Relaxed structures from a DFT study of an O dangling bond (backed by one Si) near the interface of SiO2 on Si(111)

They can include metastable forms and reference structures, such as a clean host or a free molecule. Learned potentials proposed many of the starting structures, and made any amorphous part.

A periodic cell (H11O170Si364, charge +1), relaxed in HSE06:
545
Lattice="11.5491 13.3358 0 -11.5491 13.3358 0 -0.2515 0.7446 30.4363" pbc="T T T"
Si -2.012 3.606 0.578
Si -2.021 16.96 0.564
Si -0.11 0.273 0.707
Si 0.025 6.886 0.701
Si 3.724 6.938 0.679
Si -5.949 10.332 0.699
Si -1.967 10.26 0.677
Si 1.843 10.281 0.727
Si 5.59 10.314 0.682
Si -3.949 13.541 0.66
Si 7.595 13.534 0.661
Si -0.114 13.625 0.695
Si 0.016 20.233 0.733
Si 3.752 20.263 0.739
Si -1.971 23.588 0.674
Si 1.846 23.61 0.737
Si 1.952 3.446 0.751
Si -7.775 13.724 0.798
Si 3.767 13.729 0.788
Si 1.952 16.795 0.757
Si -5.881 16.93 0.83
Si 5.672 16.931 0.841
Si -3.937 20.185 0.848
Si -3.939 6.849 0.859
Si -3.961 9.166 1.355
Si 7.583 9.163 1.352
Si 1.841 12.524 1.442
Si -3.907 15.799 1.409
Si -0.096 15.848 1.443
Si 7.642 15.791 1.414
Si -0.09 2.497 1.453
Si 1.891 5.716 1.471
Si -1.939 5.799 1.477
Si -7.8 9.148 1.524
Si -0.061 9.125 1.476
Si 3.739 9.143 1.514
Si -9.701 12.516 1.454
Si -5.88 12.521 1.515
Si -2.01 12.475 1.473
Si 5.659 12.51 1.495
Si 9.534 12.466 1.473
Si -1.945 19.139 1.494
Si 1.89 19.061 1.489
Si -5.91 19.161 1.547
Si -0.063 22.47 1.494
Si 5.657 19.15 1.593
Si -7.732 15.835 1.764
Si 3.816 15.836 1.764
Si -0.079 2.488 3.827
Si -1.964 5.799 3.834
Si 1.87 5.774 3.838
Si -0.075 9.135 3.829
Si -3.934 9.157 3.755
Si 7.613 9.155 3.754
Si -9.703 12.495 3.824
Si -2.004 12.482 3.828
Si 1.843 12.498 3.814
Si 9.542 12.475 3.83
Si -3.906 15.807 3.794
Si -0.081 15.831 3.82
Si 7.642 15.801 3.798
Si -1.967 19.136 3.846
Si -0.076 22.474 3.844
Si -7.777 9.148 3.869
Si 3.768 9.145 3.86
Si -5.862 12.496 3.866
Si 5.684 12.49 3.852
Si 1.869 19.112 3.852
Si -5.876 19.161 3.888
Si 5.682 19.155 3.921
Si -7.76 15.822 4.052
Si 3.789 15.82 4.052
Si -3.907 4.695 4.598
Si -0.058 4.694 4.643
Si -2.014 8.038 4.59
Si 1.847 8.012 4.607
Si -5.837 8.058 4.634
Si 5.709 8.057 4.627
Si -7.788 11.38 4.638
Si -3.928 11.363 4.602
Si -0.074 11.369 4.6
Si 3.758 11.378 4.628
Si 7.616 11.36 4.603
Si -1.993 14.705 4.613
Si 9.555 14.698 4.615
Si -3.918 18.037 4.59
Si -2.016 21.376 4.598
Si 1.849 21.35 4.616
Si -0.076 24.707 4.61
Si 3.777 4.723 4.721
Si -9.724 14.697 4.667
Si -5.806 14.701 4.678
Si 1.822 14.699 4.663
Si 5.741 14.693 4.675
Si -0.06 18.031 4.651
Si 3.775 18.054 4.73
Si -3.908 4.705 6.958
Si -0.062 4.702 6.992
Si 3.781 4.717 7.048
Si -2.003 8.04 6.963
Si 1.855 8.027 6.962
Si -5.837 8.054 6.988
Si 5.713 8.054 6.985
Si -7.78 11.377 6.998
Si -3.918 11.364 6.964
Si -0.075 11.372 6.96
Si 3.77 11.378 6.989
Si 7.627 11.361 6.968
Si -9.715 14.695 7.021
Si -5.821 14.698 7.02
Si -1.994 14.706 6.974
Si 1.833 14.697 7.019
Si 5.728 14.693 7.018
Si 9.552 14.7 6.977
Si -3.913 18.045 6.953
Si -0.062 18.039 6.998
Si -2.004 21.376 6.971
Si 1.855 21.363 6.969
Si -0.079 24.707 6.968
Si 3.78 18.049 7.054
Si -1.993 3.591 7.748
Si 1.841 10.251 7.743
Si -1.997 16.932 7.749
Si 1.838 23.586 7.75
Si -0.09 0.246 7.79
Si 1.852 3.59 7.787
Si -3.92 6.927 7.765
Si -0.069 6.933 7.753
Si 3.785 6.947 7.774
Si -5.842 10.273 7.771
Si -1.992 10.261 7.758
Si 5.701 10.272 7.776
Si -7.767 13.6 7.789
Si -3.902 13.577 7.772
Si -0.089 13.581 7.786
Si 3.78 13.599 7.787
Si 7.643 13.573 7.779
Si -5.822 16.933 7.762
Si 1.851 16.925 7.795
Si 5.728 16.929 7.761
Si -3.922 20.264 7.77
Si -0.069 20.269 7.762
Si 3.785 20.279 7.779
Si -1.996 23.597 7.769
Si -1.993 3.596 10.097
Si 1.858 3.593 10.134
Si -3.922 6.933 10.13
Si -0.053 6.937 10.113
Si 3.792 6.937 10.121
Si 1.839 10.25 10.097
Si -5.842 10.274 10.128
Si -1.989 10.272 10.124
Si 5.707 10.274 10.138
Si -3.911 13.58 10.122
Si -0.09 13.583 10.144
Si 7.634 13.575 10.131
Si 11.457 13.579 10.147
Si -5.812 16.933 10.105
Si -1.992 16.939 10.098
Si 1.858 16.931 10.14
Si 5.737 16.93 10.105
Si -3.919 20.269 10.136
Si -0.053 20.271 10.121
Si 3.787 20.269 10.124
Si -1.99 23.604 10.136
Si 1.831 23.581 10.102
Si -7.767 13.602 10.154
Si 3.783 13.603 10.154
Si -0.082 2.485 10.883
Si -1.978 5.827 10.866
Si 1.875 5.82 10.902
Si -0.078 9.148 10.926
Si -7.78 9.16 10.872
Si -3.906 9.165 10.904
Si 3.767 9.159 10.884
Si -9.704 12.46 10.888
Si -5.834 12.488 10.933
Si 1.847 12.462 10.886
Si 5.708 12.488 10.949
Si -3.894 15.803 10.884
Si -0.083 15.821 10.886
Si 7.652 15.8 10.888
Si -7.74 15.853 10.891
Si 3.81 15.852 10.896
Si -5.848 19.143 10.911
Si 5.701 19.14 10.909
Si -1.977 19.164 10.884
Si 1.873 19.153 10.921
Si -3.911 22.499 10.918
Si -0.082 22.478 10.947
Si -2.012 12.481 10.961
Si 9.535 12.481 10.97
Si -0.076 2.467 13.228
Si -1.965 5.829 13.211
Si 3.776 9.167 13.23
Si -9.714 12.442 13.232
Si 1.842 12.451 13.232
Si -3.878 15.8 13.23
Si -0.074 15.826 13.228
Si 7.669 15.797 13.236
Si -7.723 15.88 13.237
Si 3.83 15.883 13.243
Si -1.956 19.17 13.229
Si 3.758 22.498 13.206
Si 1.901 5.814 13.266
Si -3.917 9.184 13.265
Si -0.088 9.155 13.303
Si -5.84 12.492 13.296
Si -2.037 12.495 13.335
Si 5.708 12.493 13.32
Si 9.515 12.493 13.345
Si -5.851 19.132 13.27
Si 5.696 19.132 13.269
Si 1.892 19.152 13.285
Si -3.902 22.505 13.278
Si -0.094 22.468 13.324
Si -9.648 14.706 13.845
Si 1.897 14.715 13.841
Si -3.873 4.696 13.931
Si 5.704 8.043 13.948
Si -5.857 8.05 13.922
Si -3.872 18.033 13.93
Si -0.041 4.707 13.972
Si 1.861 8.035 14.028
Si -7.773 11.361 14.026
Si -5.821 14.743 14.021
Si 5.727 14.749 14.047
Si -0.043 18.041 14.025
Si -2.017 8.02 14.073
Si -0.106 11.386 14.072
Si 3.768 11.366 14.058
Si -1.967 14.732 14.118
Si 9.575 14.733 14.136
Si -2.03 21.349 14.133
Si 1.874 21.374 14.056
Si -0.11 24.705 14.076
Si -3.951 11.367 14.18
Si 7.601 11.36 14.181
Si -7.763 18.065 14.196
Si 3.79 18.064 14.203
Si -9.612 14.671 16.128
Si 1.944 14.696 16.122
Si -3.831 4.67 16.244
Si -5.875 8.068 16.229
Si -3.842 18.001 16.241
Si 0.007 4.637 16.345
Si 5.702 8.053 16.262
Si 1.927 8.071 16.42
Si -7.804 11.348 16.372
Si -0.162 11.39 16.43
Si 3.744 11.352 16.414
Si -5.826 14.75 16.362
Si 5.734 14.767 16.396
Si -0.003 18.054 16.371
Si 1.887 21.38 16.408
Si -0.168 24.696 16.433
Si -2.122 7.994 16.494
Si -1.94 14.761 16.511
Si 9.611 14.768 16.537
Si -2.066 21.282 16.527
Si -3.999 11.343 16.595
Si 7.571 11.343 16.591
Si -7.75 18.073 16.649
Si -0.065 6.922 16.693
Si 3.81 18.076 16.658
Si -7.737 13.585 17.035
Si 3.809 13.604 17.047
Si -4.129 6.807 17.104
Si 1.754 10.296 17.148
Si -11.481 13.623 17.063
Si 0.079 13.653 17.065
Si 1.779 23.616 17.11
Si 1.866 3.431 17.175
Si 7.624 13.646 17.186
Si -3.93 13.651 17.17
Si 1.841 16.802 17.154
Si -5.718 16.975 17.163
Si -1.92 17.032 17.245
Si 5.856 16.999 17.208
Si -4.095 20.127 17.155
Si -0.029 20.266 17.17
Si -1.919 3.716 17.285
Si 3.884 7.054 17.337
Si -5.979 10.166 17.27
Si -2.044 10.205 17.304
Si 5.595 10.172 17.266
Si 3.863 20.397 17.31
Si -2.054 23.498 17.312
H -7.793 13.628 18.513
H 3.742 13.648 18.525
O -11.017 13.79 18.641
O 0.553 13.815 18.642
O 1.516 2.986 18.739
O -4.662 6.558 18.655
O 1.547 16.345 18.726
O -4.657 19.802 18.695
O 1.68 23.647 18.74
O 1.572 10.218 18.768
O 7.439 13.838 18.81
O -4.131 13.854 18.791
O -5.37 17.203 18.766
O 6.315 17.269 18.786
O -1.702 4.05 18.894
O 4.127 7.507 18.925
O -6.268 9.851 18.88
O -2.01 9.938 18.935
O 5.341 9.863 18.884
O -1.828 17.276 18.881
O 4.16 20.791 18.905
O -2.019 23.279 18.955
Si 1.206 14.991 19.548
Si 0.186 20.158 19.499
Si -10.372 14.955 19.558
Si 6.673 18.609 19.647
Si -4.985 18.513 19.652
H 1.6 5.902 19.876
Si -6.966 8.73 19.854
Si 4.609 8.776 19.86
H 1.21 19.157 19.872
O -1.285 19.635 20.037
O -3.524 11.69 20.094
O 7.973 11.654 20.123
O 0.651 21.611 20.097
Si 1.699 9.608 20.249
Si -3.513 13.297 20.159
Si 8.027 13.259 20.182
Si -2.025 18.192 20.217
Si 1.66 22.887 20.157
Si -1.872 4.865 20.299
O -2.017 13.85 20.334
O -9.035 14.399 20.265
O 2.538 14.438 20.268
O -3.447 5.205 20.397
O -0.833 6.139 20.393
O 0.808 8.248 20.368
Si -2.609 10.391 20.369
O 9.543 13.753 20.369
Si -2.633 23.707 20.388
O 3.258 9.336 20.542
O -3.617 18.287 20.475
O 3.19 22.531 20.524
O -6.259 18.696 20.644
O 0.101 1.892 20.723
Si 0.688 6.667 20.742
O 0.127 15.286 20.703
O 5.417 18.739 20.669
O -5.96 8.491 21.123
O 5.584 8.484 21.131
O -3.513 9.262 21.073
O -3.523 22.569 21.097
O 1.2 10.735 21.275
O 1.161 23.947 21.253
O -1.413 10.725 21.372
O -4.355 13.798 21.403
O 7.191 13.804 21.411
Si -0.913 14.279 21.423
O -1.455 24.05 21.41
Si 10.649 14.182 21.453
O -6.803 14.677 21.516
O 4.763 14.731 21.549
O -1.411 17.534 21.535
O -1.573 3.983 21.589
Si -8.395 14.759 21.694
Si 3.166 14.809 21.702
O -0.155 12.949 21.915
O -0.093 26.207 21.913
Si -0.087 11.345 22.023
Si -0.082 24.6 22.023
Si -4.793 9.154 22.06
Si 6.738 9.158 22.075
O -8.848 16.256 22.124
O 2.713 16.306 22.125
Si -6.444 18.86 22.248
O 1.153 6.479 22.297
Si 5.241 18.849 22.279
Si -5.537 14.2 22.382
Si 6.02 14.209 22.402
O 3.786 6.417 22.622
O -5.223 10.606 22.625
O 6.304 10.618 22.613
O -1.528 15.154 22.641
O 1.446 20.193 22.577
O -4.858 6.068 22.696
O 10.023 14.993 22.712
O -5.023 19.482 22.669
O 2.639 13.789 22.848
O 3.99 19.781 22.751
Si -1.163 3.23 22.937
O -8.904 13.746 22.855
Si -1.113 16.714 22.879
H 0.671 20.608 22.955
O 5.142 17.433 23.05
O -6.493 17.469 23.07
O 0.394 3.346 23.216
O -5.96 12.966 23.299
O 5.562 12.969 23.292
O -5.005 15.363 23.344
O 0.428 16.805 23.252
Si 2.346 6.271 23.394
O -4.39 8.382 23.445
O 6.591 15.328 23.398
Si 1.954 3.338 23.507
Si 1.995 16.745 23.516
O -4.446 21.742 23.477
O -0.021 10.921 23.56
Si 2.597 19.695 23.603
O 0.01 24.161 23.558
Si -5.502 11.556 23.897
Si 6.018 11.559 23.891
O 2.354 4.791 24.012
Si -4.475 6.875 24.023
Si -4.573 20.225 24.016
Si -5.604 16.626 24.122
Si 5.989 16.608 24.148
O -1.863 17.361 24.135
O 2.476 18.16 24.051
O -1.851 3.911 24.209
Si -9.28 14.016 24.416
Si 2.256 14.062 24.406
O -3.087 6.289 24.646
O 2.353 15.651 24.648
O -3.171 19.649 24.61
O 2.082 7.194 24.7
O -10.796 13.573 24.686
O 0.728 13.652 24.663
O -9.211 15.609 24.653
O -6.727 11.04 24.805
O 4.784 11.05 24.792
O -4.354 17.393 24.759
O 7.22 17.387 24.808
O -4.214 11.746 24.87
O 7.307 11.743 24.866
H 9.858 13.079 24.902
H -1.714 13.151 24.884
Si 0.671 10.635 24.98
O 2.26 10.88 24.958
O 2.399 20.487 25.011
Si 0.722 23.902 24.972
O 2.3 24.206 24.957
Si -2.902 4.725 25.098
Si -2.94 18.092 25.057
O -5.788 19.952 25.069
O 5.833 19.961 25.055
O 0.458 9.093 25.325
O 0.592 22.339 25.294
O -8.236 13.234 25.361
O 3.276 13.249 25.353
O -6.553 16.196 25.353
O 5.011 16.209 25.367
Si -8 11.649 25.591
Si 3.513 11.663 25.58
Si -0.459 13.126 25.631
Si -0.437 26.377 25.649
Si 1.353 7.918 25.956
O -0.007 11.622 26.061
Si 1.484 21.261 26.096
O 0.007 24.862 26.055
Si -4.007 11.965 26.464
Si 7.512 11.957 26.46
O -2.51 17.977 26.611
Si 5.741 19.615 26.639
O -2.48 4.63 26.652
Si -5.827 19.577 26.65
O 0.277 7.116 26.89
O -2.614 11.275 26.907
O 8.919 11.289 26.907
O -4.01 13.528 26.856
O 7.483 13.519 26.858
O -0.608 14.037 26.941
Si -6.463 16.572 26.922
Si 5.09 16.603 26.932
O 2.458 8.469 27.008
O 10.975 13.948 26.964
O -5.731 18.014 27.029
O 5.802 18.055 27.036
O 0.355 20.458 26.963
O -4.514 7.048 27.173
O -7.787 11.436 27.182
O 3.737 11.451 27.17
O -4.53 20.351 27.172
O 2.472 21.92 27.197
O 4.343 6.726 27.297
O 6.339 11.22 27.256
O -5.189 11.254 27.271
O 4.366 20.143 27.262
O -7.908 16.649 27.611
O 3.641 16.671 27.614
O -5.639 15.431 27.695
O 5.922 15.476 27.717
O -0.616 3.134 27.814
O -0.924 9.361 27.816
O -3.075 15.748 27.828
O 8.495 15.709 27.822
O -0.636 16.531 27.825
O -0.926 22.698 27.788
Si -2.132 3.679 27.915
Si 3.699 8.041 27.949
O 4.82 9.196 27.939
O -9.975 15.106 27.932
O 1.555 15.155 27.924
Si -2.16 17.059 27.901
O -6.661 9.226 28.044
Si -6.533 10.83 28.013
Si 4.983 10.797 27.978
Si -4.248 14.676 27.965
Si 7.29 14.674 27.967
Si 3.763 21.415 28.03
Si -0.022 1.646 28.056
O -2.095 7.042 28.11
Si -0.654 7.768 28.055
Si -2.238 10.264 28.107
Si -0.041 15.041 28.05
O -2.08 20.375 28.06
Si -0.644 21.113 28.066
Si -2.246 23.594 28.089
O -3.483 22.557 28.248
Si -3.584 7.628 28.318
O -3.48 9.237 28.291
Si -3.575 20.948 28.289
Si -8.855 15.964 28.712
Si 2.687 15.991 28.709
O -2.364 17.779 29.343
O -2.33 4.396 29.356
O -0.444 1.07 29.502
O 0.021 7.575 29.506
O 3.293 7.73 29.475
O -2.074 11.107 29.471
O -6.48 11.35 29.531
O 5.05 11.275 29.509
O -4.252 14.075 29.46
O 7.286 14.069 29.461
O -0.455 14.44 29.49
O -0.014 20.942 29.536
O 3.388 21.007 29.534
O -2.081 24.415 29.466
O 1.99 3.804 29.597
O -8.038 14.906 29.637
O 3.494 14.918 29.628
O 1.995 17.168 29.601
O -4.28 7.213 29.696
H 1.611 10.991 29.672
O -4.241 20.545 29.686
H 1.611 24.32 29.682
H -6.289 17.667 29.786
H 5.266 17.692 29.797
